Relaxed surfaces of Er2OsCd (P4/mmm)

Miller indices refer to the conventional cell with roughly a = 3.4 Å, c = 7.7 Å. A slab's termination, or an adsorbate's site, needn't be the most stable one. Unless it was free, the lattice is the bulk crystal's, which may come from another functional.

A (001) slab (2 Cd, 4 Er and 2 Os atoms), relaxed in r2SCAN+rVV10 with the first 3 atoms held:
8
Lattice="3.3945 0 0 0 3.3945 0 0 0 28.2029" pbc="T T F"
Os 1.697 1.697 11.41
Er 0 0 13.023
Cd 1.697 1.697 15.18
Cd 1.697 1.697 7.594
Er 0 0 9.795
Er 0 0 17.307
Os 1.697 1.697 18.975
Er 0 0 20.524
